Relaxed point defects in Th3Cu2S7 (P63)

Each is one defect in a periodic cell, named by the atoms that it adds and removes. Nearby atoms may have rearranged, and its site needn't be the most stable one. Unless it was free, the lattice is the bulk crystal's, which may come from another functional.

One S vacancy (Cu12S41Th18), relaxed in r2SCAN:
71
Lattice="-9.9937 0 0 4.9969 -8.6548 0 0 0 17.4811" pbc="T T T"
S -0.311 -7.895 0.044
S 1.97 -4.944 0.037
S -1.788 -4.45 0.161
S -5 -2.857 0.156
Cu -0.019 -5.76 0.797
Th -5.436 -5.321 1.45
Th -2.67 -1.985 1.5
Th -6.916 -1.27 1.493
Cu -4.989 -8.622 1.618
S 2.951 -7.761 1.556
S -3.225 -7.261 1.599
S 0.253 -2.179 1.551
S -6.945 -3.671 2.966
S -4.692 -0.816 2.998
S -0.02 -5.772 3.073
Cu -4.605 -3.215 3.468
Th 1.94 -7.382 4.348
Th -2.334 -6.693 4.405
S -5.201 -6.403 4.43
Th 0.46 -3.306 4.359
S -1.76 -1.33 4.434
Cu -4.997 -8.625 4.501
S -7.956 -0.877 4.455
S 1.995 -4.98 5.844
S -1.73 -4.43 5.758
S -0.281 -7.9 5.857
S -4.96 -2.915 5.884
Cu -0.03 -5.747 6.59
Th -5.394 -5.356 7.254
Th -2.65 -2.019 7.252
Th -6.899 -1.321 7.254
S 2.977 -7.777 7.354
S -3.196 -7.356 7.369
S 0.257 -2.222 7.358
Cu -9.982 -0.015 7.413
S -3.279 -4.213 8.74
S -6.976 -3.709 8.743
S -4.696 -0.765 8.745
S -0.006 -5.767 8.875
Cu -4.984 -2.898 9.515
Th 1.935 -7.363 10.187
Th -2.352 -6.647 10.198
Th 0.409 -3.297 10.191
S -5.244 -6.45 10.29
S -1.786 -1.314 10.288
S -7.96 -0.897 10.29
Cu -9.991 0 10.348
S -0.293 -7.898 11.669
S 1.986 -4.955 11.673
S -1.706 -4.446 11.675
S -5.005 -2.882 11.803
Cu -0.007 -5.767 12.452
Th -5.425 -5.348 13.124
Th -2.657 -2.005 13.116
Th -6.943 -1.283 13.119
S 2.952 -7.76 13.208
S -3.219 -7.331 13.217
S 0.233 -2.199 13.225
Cu 4.987 -8.648 13.271
S -3.303 -4.195 14.612
S -7.013 -3.688 14.599
S -4.716 -0.741 14.591
S -0.039 -5.744 14.746
Cu -5.017 -2.875 15.361
Th 1.906 -7.357 16.031
Th -2.384 -6.63 16.061
S -5.27 -6.442 16.113
Th 0.376 -3.276 16.071
S -1.81 -1.311 16.135
S -7.981 -0.873 16.147
Cu 4.972 -8.646 16.185
